Relaxed surfaces of RhCrO3 (R-3)

Miller indices refer to the conventional cell with roughly a = 5.0 Å, c = 13.7 Å. A slab's termination, or an adsorbate's site, needn't be the most stable one. Unless it was free, the lattice is the bulk crystal's, which may come from another functional.

A (0001) slab (6 Cr, 18 O and 6 Rh atoms), relaxed in r2SCAN+U:
30
Lattice="5.0709 0 0 -2.5354 4.3915 0 0 0 27.5765" pbc="T T F"
Cr 0 0 7.653
O 3.302 0.066 8.048
O 0.941 1.499 8.048
O 3.363 2.827 8.048
Rh 0 2.928 9.099
Rh 2.535 1.464 9.285
O -0.789 1.569 10.395
O 1.571 2.923 10.395
O -0.782 4.29 10.395
Cr 0 0 11.273
Cr 0 2.928 11.739
O 0.754 1.342 12.613
O -1.751 3.068 12.613
O 0.997 4.374 12.613
Rh 2.535 1.464 13.614
Rh 0 0 13.96
O 1.782 0.122 14.96
O 4.074 1.482 14.96
O 1.751 2.787 14.96
Cr 0 2.928 15.835
Cr 2.535 1.464 16.3
O 0.782 1.565 17.178
O -1.571 2.932 17.178
O 0.789 4.286 17.178
Rh 0 0 18.288
Rh 0 2.928 18.475
O -0.767 1.398 19.526
O 1.708 3.029 19.526
O -0.941 4.357 19.526
Cr 2.535 1.464 19.92

A (01-12) slab (6 Cr, 18 O and 6 Rh atoms), relaxed in r2SCAN+U:
30
Lattice="5.0709 0 0 0 5.4255 0 0 0 24.0277" pbc="T T F"
O 0.766 3.53 7.225
O 1.761 0.894 7.255
Rh 2.486 4.479 7.619
Cr 0.132 1.728 7.68
O 4.098 0.205 8.285
O 3.543 2.844 8.279
Cr 2.573 1.326 9.018
Rh 5.07 3.985 9.018
O 0.807 2.144 9.443
O 1.793 4.894 9.434
O 3.306 1.203 10.861
O 4.287 3.974 10.938
Rh 5.068 2.124 11.318
Cr 2.548 4.777 11.272
O 0.995 0.473 11.993
O 1.54 3.269 12.035
Rh 2.539 1.617 12.709
Cr 5.058 4.39 12.756
O 3.319 5.193 13.089
O 4.3 2.538 13.166
O 1.729 1.598 14.585
O 0.743 4.273 14.594
Cr 5.034 2.416 15.01
Rh 2.537 5.182 15.01
O 4.063 0.898 15.749
O 3.508 3.537 15.743
Cr 2.403 2.014 16.348
Rh 0.049 4.689 16.409
O 1.769 0.211 16.803
O 0.775 2.847 16.772

A (01-15) slab (10 Cr, 30 O and 10 Rh atoms), relaxed in r2SCAN+U:
50
Lattice="5.0709 0 0 2.5354 8.6276 0 0 0 25.6495" pbc="T T F"
O 7.384 8.446 7.087
O 0.924 2.896 7.588
Rh 4.891 4.638 7.747
Cr 4.986 1.343 7.836
O 4.268 6.496 8.11
O 3.344 1.789 8.345
Rh 2.549 3.646 8.517
O 6.636 5.476 8.591
Cr 2.592 7.202 8.64
O 0.792 0.421 9.236
O 4.229 4.296 9.518
O 6.079 7.883 9.846
Cr 5.071 6.201 9.866
Rh 2.559 1.037 10.011
O 1.764 2.857 10.425
O 3.303 6.735 10.568
Rh 2.538 8.564 11.033
O 4.097 1.737 11.138
Cr 5.084 3.436 11.103
O 5.831 5.287 11.486
O 1.765 0.593 11.841
O 3.54 4.138 12.224
Cr 2.538 2.454 12.251
Rh 2.535 5.91 12.286
O 6.816 7.741 12.722
O 5.865 3.046 12.928
Rh 5.075 4.877 13.364
O 4.07 6.65 13.426
Cr 5.072 8.333 13.398
O 3.309 1.567 13.808
O 1.779 5.501 14.164
O 0.977 0.423 14.511
Cr 2.526 7.351 14.547
Rh 5.072 2.223 14.617
O 4.308 4.053 15.082
O 5.846 7.93 15.225
Rh 2.515 1.123 15.638
O 1.531 2.904 15.804
Cr 2.54 4.587 15.783
O 3.381 6.492 16.132
O 4.283 1.739 16.414
Cr 5.019 3.585 17.01
O 6.045 5.311 17.058
Rh 5.061 7.141 17.132
O 1.731 0.37 17.305
O 3.342 4.291 17.539
Cr 5.16 0.817 17.814
Rh 2.718 6.149 17.903
O 6.686 7.89 18.062
O 5.298 2.341 18.562

A (10-14) slab (8 Cr, 24 O and 8 Rh atoms, net moment 2 μB), relaxed in r2SCAN+U:
40
Lattice="5.0709 0 0 0 7.4263 0 0 0 25.0741" pbc="T T F"
O 0.94 6.172 7.387
O 1.725 3.476 8.033
O 3.347 7.166 8.155
Rh 2.611 1.657 8.268
Cr 2.39 5.336 8.279
Rh 5.008 2.948 8.707
Cr 4.98 6.702 8.675
O 0.709 1.052 8.948
O 4.214 4.829 8.97
O 3.533 2.186 9.874
O 1.488 5.895 9.852
O 4.319 6.908 10.654
O 0.767 3.13 10.778
Cr 0.009 1.277 10.895
Rh 5.046 5.018 10.859
Cr 2.51 2.72 11.469
Rh 2.527 6.389 11.512
O 1.752 0.844 11.674
O 3.272 4.503 11.727
O 4.081 1.868 12.5
O 0.979 5.566 12.574
O 1.795 2.924 13.344
O 3.313 6.584 13.4
Rh 2.539 1.042 13.563
Cr 2.551 4.708 13.593
Rh 0.022 2.411 14.214
Cr 5.054 6.151 14.181
O 4.301 4.299 14.326
O 0.747 0.521 14.421
O 3.579 1.536 15.225
O 1.54 5.244 15.2
O 0.862 2.599 16.1
O 4.369 6.374 16.125
Cr 0.094 0.725 16.398
Rh 0.072 4.476 16.364
Cr 2.683 2.092 16.801
Rh 2.459 5.754 16.814
O 1.723 0.251 16.922
O 3.359 3.941 17.031
O 4.134 1.263 17.687
